Relaxed structures from a DFT study of HF adsorbed on hydroxylated α-Al2O3(0001), with 15.3 bridging OH per nm²

They can include metastable forms and reference structures, such as a clean host or a free molecule. Learned potentials proposed many of the starting structures, and made any amorphous part.

A slab (Al49FH22O84), relaxed in r2SCAN+rVV10 with the first 35 atoms held:
156
Lattice="12.5758 0 0 -6.2879 10.891 0 0 0 24" pbc="T T F"
Al 0.001 0 5
Al 8.085 1.556 5
Al 3.594 3.112 5
Al -0.897 4.668 5
Al 7.187 6.224 5
Al 2.696 7.78 5
Al -1.796 9.335 5
O 11.002 0.59 5.137
O 1.299 1.069 5.137
O 3.871 1.453 5.137
O 6.511 2.146 5.137
O 9.383 2.625 5.137
O -0.621 3.009 5.137
O 2.019 3.702 5.137
O 4.892 4.181 5.137
O 7.464 4.565 5.137
O -2.472 5.258 5.137
O 0.401 5.737 5.137
O 2.972 6.121 5.137
O 5.612 6.814 5.137
O -4.091 7.293 5.137
O -1.519 7.677 5.137
O 1.121 8.369 5.137
O 3.994 8.848 5.137
O 6.565 9.233 5.137
O -3.37 9.925 5.137
O -0.498 10.404 5.137
O 2.074 10.789 5.137
Al 5.391 1.038 6.002
Al 0.899 2.594 6.002
Al 8.984 4.149 6.002
Al 4.492 5.705 6.002
Al 0.001 7.261 6.002
Al -4.49 8.817 6.002
Al 3.594 10.373 6.002
Al 2.695 0.521 6.28
Al 10.78 2.075 6.28
Al 6.288 3.63 6.28
Al 1.797 5.187 6.282
Al -2.694 6.742 6.28
Al 5.39 8.298 6.281
Al 0.9 9.854 6.281
O 4.274 0.066 7.279
O 6.79 0.558 7.275
O 9.601 0.931 7.279
O -0.217 1.623 7.28
O 2.296 2.116 7.278
O 5.107 2.489 7.277
O 7.869 3.176 7.278
O 10.382 3.672 7.277
O 0.613 4.046 7.28
O 3.377 4.733 7.28
O 5.89 5.226 7.276
O 8.697 5.602 7.278
O -1.116 6.292 7.282
O 1.398 6.782 7.279
O 4.208 7.156 7.279
O 6.97 7.844 7.279
O -3.093 8.339 7.28
O -0.285 8.711 7.28
O 2.481 9.399 7.28
O 4.995 9.894 7.281
O -4.775 10.268 7.28
Al 0.002 0.004 8.15
Al 8.087 1.551 8.149
Al 7.183 6.221 8.146
Al -1.796 9.337 8.147
Al 3.594 3.111 8.155
Al -0.899 4.669 8.156
Al 2.696 7.777 8.153
Al 5.388 1.04 8.609
Al 0.897 2.6 8.612
Al 8.98 4.148 8.608
Al 4.484 5.702 8.612
Al -0.004 7.262 8.614
Al -4.491 8.818 8.607
Al 3.598 10.372 8.616
O 8.365 0.117 9.461
O 11.199 0.473 9.478
O 1.109 0.965 9.465
O 3.87 1.685 9.456
O 6.699 2.025 9.464
O 9.197 2.514 9.454
O -0.625 3.231 9.467
O 2.203 3.597 9.465
O 4.707 4.074 9.466
O 7.457 4.78 9.459
O -2.292 5.15 9.461
O 0.206 5.634 9.472
O 2.968 6.346 9.465
O 5.792 6.694 9.467
O 8.29 7.187 9.47
O -1.53 7.906 9.472
O 1.303 8.258 9.468
O 3.812 8.743 9.471
O 6.567 9.439 9.467
O -3.19 9.82 9.471
O -0.677 10.298 9.457
Al 2.704 0.549 10.394
Al 10.773 2.077 10.372
Al 6.289 3.608 10.387
Al 1.793 5.188 10.396
Al -2.704 6.742 10.375
Al 5.39 8.286 10.395
Al 0.905 9.852 10.389
Al 8.077 1.566 10.724
Al 3.576 3.145 10.732
Al -0.93 4.695 10.736
Al 7.146 6.203 10.713
Al 2.673 7.799 10.726
Al -1.805 9.376 10.708
Al -6.266 10.869 10.717
O 4.087 0.004 11.603
O 6.947 0.44 11.607
H 4.832 0.626 11.643
O 9.624 1.106 11.567
O -0.36 1.546 11.617
O 2.423 2.035 11.576
H 0.414 2.147 11.597
O 5.114 2.641 11.561
O 7.668 3.089 11.617
O 10.518 3.555 11.581
H 8.428 3.695 11.631
O 0.613 4.223 11.568
O 3.169 4.664 11.628
O 6.029 5.083 11.605
O 8.703 5.782 11.556
O -1.349 6.234 11.623
O 1.539 6.675 11.605
O 4.214 7.326 11.574
O 6.746 7.712 11.644
O -2.999 8.285 11.619
O -0.286 8.878 11.571
O 2.273 9.32 11.627
O 5.174 9.776 11.62
O -4.736 10.556 11.628
H 3.917 5.285 11.656
H -0.591 6.843 11.654
H 7.58 8.196 11.657
H 3.018 9.944 11.659
H -4.302 9.745 11.904
H 7.324 0.17 12.448
H 2.65 1.68 12.438
H 6.403 4.809 12.445
H 1.901 6.396 12.449
H 9.778 1.341 12.49
H 5.282 2.861 12.477
H -1.864 3.323 12.496
H 0.78 4.413 12.491
H 8.888 5.953 12.478
H 4.372 7.584 12.482
H -2.619 7.992 12.453
H -0.124 9.146 12.475
H 5.543 9.526 12.471
H -0.873 1.643 12.9
F 11.187 1.854 13.752

A slab (Al49FH22O84), relaxed in r2SCAN+rVV10 with the first 35 atoms held:
156
Lattice="12.5758 0 0 -6.2879 10.891 0 0 0 24" pbc="T T F"
Al 0.001 0 5
Al 8.085 1.556 5
Al 3.594 3.112 5
Al -0.897 4.668 5
Al 7.187 6.224 5
Al 2.696 7.78 5
Al -1.796 9.335 5
O 11.002 0.59 5.137
O 1.299 1.069 5.137
O 3.871 1.453 5.137
O 6.511 2.146 5.137
O 9.383 2.625 5.137
O -0.621 3.009 5.137
O 2.019 3.702 5.137
O 4.892 4.181 5.137
O 7.464 4.565 5.137
O -2.472 5.258 5.137
O 0.401 5.737 5.137
O 2.972 6.121 5.137
O 5.612 6.814 5.137
O -4.091 7.293 5.137
O -1.519 7.677 5.137
O 1.121 8.369 5.137
O 3.994 8.848 5.137
O 6.565 9.233 5.137
O -3.37 9.925 5.137
O -0.498 10.404 5.137
O 2.074 10.789 5.137
Al 5.391 1.038 6.002
Al 0.899 2.594 6.002
Al 8.984 4.149 6.002
Al 4.492 5.705 6.002
Al 0.001 7.261 6.002
Al -4.49 8.817 6.002
Al 3.594 10.373 6.002
Al 2.697 0.519 6.28
Al 10.779 2.076 6.28
Al 6.289 3.631 6.281
Al 1.797 5.187 6.282
Al -2.694 6.742 6.281
Al 5.39 8.298 6.281
Al 0.899 9.854 6.281
O 4.276 0.065 7.28
O 6.789 0.558 7.277
O 9.599 0.932 7.28
O -0.216 1.621 7.281
O 2.296 2.114 7.279
O 5.106 2.489 7.278
O 7.867 3.178 7.278
O 10.383 3.671 7.277
O 0.613 4.043 7.281
O 3.376 4.733 7.28
O 5.89 5.227 7.277
O 8.699 5.601 7.278
O -1.113 6.289 7.28
O 1.399 6.782 7.279
O 4.208 7.157 7.279
O 6.97 7.845 7.28
O -3.092 8.338 7.278
O -0.282 8.712 7.279
O 2.48 9.4 7.281
O 4.993 9.896 7.28
O -4.774 10.269 7.279
Al 0.003 0 8.143
Al 8.084 1.555 8.151
Al 3.595 3.11 8.151
Al -0.899 4.668 8.154
Al 7.186 6.222 8.151
Al 2.696 7.778 8.153
Al -1.793 9.333 8.151
Al 5.388 1.037 8.612
Al 0.897 2.596 8.609
Al 8.979 4.154 8.609
Al 4.488 5.706 8.612
Al -0.001 7.26 8.614
Al -4.49 8.815 8.61
Al 3.591 10.374 8.614
O 8.361 0.12 9.463
O 11.191 0.484 9.477
O 1.112 0.964 9.471
O 3.869 1.676 9.462
O 6.694 2.031 9.466
O 9.19 2.519 9.454
O -0.624 3.224 9.469
O 2.203 3.589 9.468
O 4.705 4.075 9.465
O 7.461 4.789 9.461
O -2.286 5.147 9.462
O 0.214 5.627 9.468
O 2.971 6.345 9.465
O 5.795 6.701 9.467
O 8.299 7.187 9.465
O -1.52 7.899 9.463
O 1.306 8.257 9.468
O 3.81 8.745 9.468
O 6.562 9.453 9.459
O -3.185 9.812 9.465
O -0.683 10.298 9.466
Al 2.706 0.516 10.386
Al 10.757 2.083 10.372
Al 6.29 3.627 10.387
Al 1.799 5.185 10.392
Al -2.692 6.739 10.388
Al 5.389 8.293 10.391
Al 0.901 9.853 10.391
Al 8.065 1.573 10.726
Al 3.574 3.133 10.722
Al -0.92 4.685 10.731
Al 7.164 6.242 10.723
Al 2.672 7.8 10.726
Al -1.815 9.353 10.723
Al 6.282 10.887 10.703
O 6.941 0.443 11.611
O 9.614 1.115 11.567
O -0.364 1.55 11.633
O 2.44 2.001 11.603
H 0.39 2.175 11.606
O 5.112 2.652 11.566
O 7.661 3.099 11.619
O 10.52 3.553 11.577
H 8.414 3.714 11.636
O 0.624 4.202 11.566
O 3.171 4.652 11.627
O 6.037 5.11 11.606
O 8.705 5.768 11.567
O -1.322 6.207 11.629
O 1.545 6.665 11.608
O 4.215 7.329 11.57
O 6.762 7.765 11.625
O -2.943 8.223 11.609
H 7.519 8.374 11.647
O -0.276 8.878 11.568
O 2.273 9.321 11.627
O 5.148 9.793 11.612
O -4.759 10.429 11.559
O -2.218 10.877 11.626
H 4.823 0.6 11.653
H 3.926 5.265 11.652
H -0.568 6.82 11.655
H 3.023 9.939 11.656
H 7.326 0.168 12.447
H 2.81 1.726 12.445
H 6.421 4.829 12.44
H 1.921 6.386 12.446
H -2.555 7.938 12.44
H 9.767 1.345 12.49
H 5.285 2.895 12.474
H -1.877 3.334 12.498
H 0.778 4.427 12.483
H 8.872 6.015 12.476
H 4.382 7.57 12.481
H -0.106 9.129 12.476
H 5.518 9.511 12.452
H -4.572 10.634 12.474
H -0.886 1.645 12.907
F 11.181 1.838 13.769

A slab (Al49FH22O84), relaxed in r2SCAN+rVV10 with the first 35 atoms held:
156
Lattice="12.5758 0 0 -6.2879 10.891 0 0 0 24" pbc="T T F"
Al 0.001 0 5
Al 8.085 1.556 5
Al 3.594 3.112 5
Al -0.897 4.668 5
Al 7.187 6.224 5
Al 2.696 7.78 5
Al -1.796 9.335 5
O 11.002 0.59 5.137
O 1.299 1.069 5.137
O 3.871 1.453 5.137
O 6.511 2.146 5.137
O 9.383 2.625 5.137
O -0.621 3.009 5.137
O 2.019 3.702 5.137
O 4.892 4.181 5.137
O 7.464 4.565 5.137
O -2.472 5.258 5.137
O 0.401 5.737 5.137
O 2.972 6.121 5.137
O 5.612 6.814 5.137
O -4.091 7.293 5.137
O -1.519 7.677 5.137
O 1.121 8.369 5.137
O 3.994 8.848 5.137
O 6.565 9.233 5.137
O -3.37 9.925 5.137
O -0.498 10.404 5.137
O 2.074 10.789 5.137
Al 5.391 1.038 6.002
Al 0.899 2.594 6.002
Al 8.984 4.149 6.002
Al 4.492 5.705 6.002
Al 0.001 7.261 6.002
Al -4.49 8.817 6.002
Al 3.594 10.373 6.002
Al 2.695 0.519 6.281
Al 10.779 2.074 6.28
Al 6.289 3.632 6.281
Al 1.798 5.187 6.281
Al -2.695 6.743 6.281
Al 5.391 8.299 6.282
Al 0.899 9.854 6.28
O 4.275 0.066 7.277
O 6.788 0.559 7.276
O 9.596 0.931 7.278
O -0.218 1.622 7.281
O 2.297 2.115 7.28
O 5.105 2.488 7.278
O 7.868 3.179 7.279
O 10.382 3.669 7.279
O 0.612 4.044 7.281
O 3.379 4.732 7.28
O 5.894 5.229 7.279
O 8.702 5.602 7.278
O -1.112 6.287 7.282
O 1.399 6.78 7.281
O 4.209 7.156 7.278
O 6.972 7.849 7.283
O -3.092 8.341 7.277
O -0.282 8.71 7.277
O 2.478 9.398 7.281
O 4.991 9.893 7.279
O -4.776 10.272 7.282
Al -0.901 4.665 8.15
Al -1.795 9.336 8.139
Al 8.084 1.554 8.151
Al 3.595 3.11 8.152
Al 7.193 6.228 8.155
Al 2.698 7.776 8.152
Al 6.285 10.89 8.153
Al 5.389 1.036 8.609
Al 0.894 2.596 8.607
Al 8.98 4.152 8.61
Al 4.5 5.707 8.61
Al -0.002 7.257 8.613
Al -4.491 8.824 8.619
Al 3.584 10.37 8.614
O 8.351 0.115 9.463
O 11.18 0.475 9.466
O 1.099 0.977 9.475
O 3.875 1.67 9.468
O 6.695 2.035 9.461
O 9.187 2.516 9.457
O -0.625 3.224 9.477
O 2.206 3.591 9.463
O 4.717 4.074 9.462
O 7.469 4.795 9.464
O -2.285 5.146 9.465
O 0.222 5.62 9.475
O 2.977 6.344 9.459
O 5.8 6.706 9.469
O 8.303 7.191 9.468
O -1.526 7.894 9.455
O 1.303 8.249 9.471
O 3.806 8.742 9.468
O 6.569 9.464 9.474
O -3.189 9.832 9.47
O -0.683 10.294 9.459
Al 2.677 0.543 10.405
Al 10.744 2.059 10.379
Al 6.308 3.638 10.392
Al 1.821 5.181 10.368
Al -2.691 6.739 10.41
Al 5.391 8.301 10.394
Al 0.898 9.844 10.401
Al 12.553 0.027 10.728
Al 8.041 1.569 10.725
Al 3.623 3.123 10.725
Al -0.918 4.678 10.714
Al 7.168 6.253 10.728
Al 2.671 7.795 10.725
Al -1.811 9.341 10.686
O 5.155 2.645 11.55
O 6.915 0.438 11.604
H 4.838 0.633 11.624
O 9.574 1.085 11.557
O 2.526 2.008 11.637
O 7.673 3.101 11.621
O 10.506 3.56 11.582
H 8.436 3.703 11.638
O 0.626 4.146 11.605
O 3.179 4.646 11.609
O 6.04 5.117 11.603
H 3.926 5.268 11.65
O 8.706 5.78 11.58
O -1.31 6.189 11.628
O 1.55 6.638 11.606
O 4.213 7.323 11.57
O 6.763 7.773 11.629
O -2.949 8.242 11.583
O -0.287 8.874 11.561
O 2.266 9.311 11.629
O 5.142 9.783 11.612
O -4.77 10.493 11.607
O -2.189 10.885 11.619
O -0.501 1.522 11.651
H 0.09 2.278 11.728
H 1.726 2.533 11.736
H -0.579 6.828 11.668
H 7.517 8.385 11.667
H 3.016 9.929 11.655
H 6.406 4.834 12.444
H 1.955 6.375 12.436
H 5.534 9.507 12.445
H 7.259 0.167 12.458
H 9.776 1.288 12.469
H 5.277 2.824 12.481
H -1.805 3.327 12.473
H 0.747 4.535 12.475
H 8.873 6.05 12.483
H 4.382 7.572 12.478
H -2.671 8.111 12.494
H -0.195 9.096 12.489
H -4.62 10.883 12.472
H -2.237 10.362 13.005
F -2.145 9.877 13.858
